Relaxed structures: P-421c Pd4Se(100) on R-3c InF3(01-12)

1 cell of Pd4Se(100) on 1 of InF3(01-12), with [010] along [2-1-10]; the film is strained by +1.2% and −3.3% in the plane and +1.4% along its normal. The learned potential PET-MAD placed the film on the substrate, for up to three pairs of terminations. DFT then relaxed up to 6 Å on each side of the interface, with the rest of the substrate held and the rest of the film rigid, and the same atoms of each slab alone.

The interface (30 F, 10 In, 20 Pd and 5 Se atoms), relaxed in r2SCAN+rVV10:
65
Lattice="5.0827 0 0 0 5.7461 0 0 0 46.08" pbc="T T F"
F 1.65 5.462 7.013
F 3.549 3.515 8.185
F 4.266 0.676 8.274
In 2.543 5.303 8.737
In 5.052 2.406 8.985
F 1.706 1.412 9.392
F 0.923 4.131 9.464
F 3.249 5.039 10.704
F 4.193 2.148 10.829
F 0.872 0.093 12.063
F 1.653 2.967 12.067
In 0 1.875 12.668
In 2.541 4.748 12.668
F 3.409 0.795 13.268
F 4.215 3.668 13.268
F 0.805 1.563 14.56
F 1.736 4.436 14.56
F 3.409 2.33 15.853
F 4.215 5.204 15.853
In 0 1.25 16.452
In 2.541 4.123 16.452
F 1.673 0.17 17.052
F 0.868 3.043 17.052
F 4.277 0.938 18.345
F 3.347 3.811 18.345
F 1.673 1.705 19.637
F 0.868 4.579 19.637
In 2.545 3.499 20.191
In 0.011 0.618 20.271
F 3.403 5.282 20.802
F 4.178 2.393 20.851
F 1.667 3.196 22.036
F 0.727 0.292 22.213
F 3.422 1.002 23.375
F 4.272 3.938 23.381
In 2.579 2.83 23.822
In 5.08 5.696 24.179
F 0.926 1.839 24.568
F 1.79 4.624 24.602
F 3.427 2.546 25.7
Pd 4.328 0.774 26.646
Pd 4.965 3.715 26.98
Pd 2.484 4.608 27.345
Pd 1.85 1.862 27.777
Se 0.589 5.593 28.326
Pd 4.319 1.941 29.144
Pd 3.811 4.82 29.718
Pd 1.232 3.682 29.871
Pd 1.743 0.779 30.397
Se 3.103 2.765 31.08
Pd 4.471 0.813 31.803
Pd 5.004 3.672 32.318
Pd 2.463 4.759 32.499
Pd 1.926 1.879 33.045
Se 0.568 5.654 33.74
Pd 4.275 1.879 34.461
Pd 3.768 4.785 34.988
Pd 1.244 3.658 35.121
Pd 1.704 0.809 35.672
Se 3.143 2.819 36.43
Pd 4.416 0.841 37.206
Pd 5.012 3.756 37.631
Pd 2.433 4.772 37.811
Pd 1.83 1.836 38.218
Se 0.57 5.659 39.082

The strained slab of P-421c Pd4Se(100) alone (20 Pd and 5 Se atoms), relaxed in r2SCAN+rVV10:
25
Lattice="5.0827 0 0 0 5.7461 0 0 0 25.6" pbc="T T F"
Pd 4.311 0.929 6.551
Pd 4.938 3.587 7.194
Pd 2.496 4.614 7.291
Pd 1.973 1.9 7.594
Se 0.607 5.714 8.2
Pd 4.231 1.842 9.129
Pd 3.863 4.778 9.669
Pd 1.239 3.605 9.777
Pd 1.708 0.729 10.31
Se 3.098 2.77 11.039
Pd 4.463 0.809 11.755
Pd 5.009 3.667 12.257
Pd 2.467 4.753 12.438
Pd 1.931 1.874 12.984
Se 0.573 5.649 13.679
Pd 4.28 1.874 14.4
Pd 3.773 4.78 14.927
Pd 1.248 3.652 15.06
Pd 1.709 0.804 15.612
Se 3.148 2.813 16.369
Pd 4.421 0.835 17.145
Pd 5.017 3.75 17.57
Pd 2.438 4.766 17.75
Pd 1.835 1.831 18.157
Se 0.575 5.653 19.022

The interface (30 F, 10 In, 20 Pd and 5 Se atoms), relaxed in r2SCAN+rVV10:
65
Lattice="5.0827 0 0 0 5.7461 0 0 0 46.08" pbc="T T F"
F 1.65 5.462 6.912
F 3.549 3.515 8.083
F 4.266 0.676 8.172
In 2.543 5.303 8.636
In 5.052 2.406 8.884
F 1.706 1.412 9.291
F 0.923 4.131 9.362
F 3.249 5.039 10.603
F 4.193 2.148 10.727
F 0.872 0.093 11.962
F 1.653 2.967 11.966
In 0 1.875 12.567
In 2.541 4.748 12.567
F 3.409 0.795 13.166
F 4.215 3.668 13.166
F 0.805 1.563 14.459
F 1.736 4.436 14.459
F 3.409 2.33 15.751
F 4.215 5.204 15.751
In 0 1.25 16.351
In 2.541 4.123 16.351
F 1.673 0.17 16.951
F 0.868 3.043 16.951
F 4.277 0.938 18.243
F 3.347 3.811 18.243
F 1.673 1.705 19.536
F 0.868 4.579 19.536
In 0.005 0.622 20.148
In 2.542 3.497 20.115
F 4.202 2.41 20.728
F 3.407 5.287 20.703
F 1.726 3.205 21.995
F 0.758 0.337 22.066
F 3.407 1.069 23.295
F 4.222 4.035 23.329
In 2.555 2.893 23.851
In 5.079 0.051 23.997
F 0.878 1.855 24.504
F 1.696 4.693 24.517
F 3.425 2.551 25.639
Se 4.479 5.581 26.722
Pd 3.18 3.638 27.537
Pd 2.526 0.685 27.972
Pd 5.021 1.691 28.249
Pd 0.571 4.617 28.631
Se 1.878 2.658 29.319
Pd 3.281 4.673 30.056
Pd 3.743 1.845 30.677
Pd 1.221 0.689 30.766
Pd 0.709 3.58 31.294
Se 4.418 5.573 32.028
Pd 3.05 3.616 32.702
Pd 2.512 0.739 33.251
Pd 5.053 1.825 33.432
Pd 0.507 4.692 33.978
Se 1.882 2.727 34.647
Pd 3.262 4.738 35.409
Pd 3.71 1.877 35.938
Pd 1.115 0.719 36.025
Pd 0.759 3.642 36.571
Se 4.356 5.583 37.495
Pd 3.031 3.631 38.137
Pd 2.443 0.938 38.413
Pd 0.025 1.928 38.548
Pd 0.66 4.556 39.12

The strained slab of P-421c Pd4Se(100) alone (20 Pd and 5 Se atoms), relaxed in r2SCAN+rVV10:
25
Lattice="5.0827 0 0 0 5.7461 0 0 0 25.6" pbc="T T F"
Se 4.45 5.606 6.627
Pd 3.176 3.671 7.431
Pd 2.517 0.696 7.861
Pd 5.004 1.732 8.108
Pd 0.525 4.666 8.539
Se 1.855 2.686 9.198
Pd 3.257 4.705 9.999
Pd 3.737 1.869 10.554
Pd 1.213 0.726 10.669
Pd 0.712 3.605 11.205
Se 4.421 5.595 11.936
Pd 3.053 3.629 12.605
Pd 2.515 0.752 13.154
Pd 5.056 1.838 13.335
Pd 0.51 4.705 13.881
Se 1.885 2.74 14.55
Pd 3.265 4.75 15.312
Pd 3.713 1.889 15.841
Pd 1.118 0.731 15.928
Pd 0.762 3.654 16.474
Se 4.359 5.595 17.398
Pd 3.034 3.644 18.04
Pd 2.446 0.95 18.317
Pd 0.028 1.94 18.451
Pd 0.663 4.569 19.023
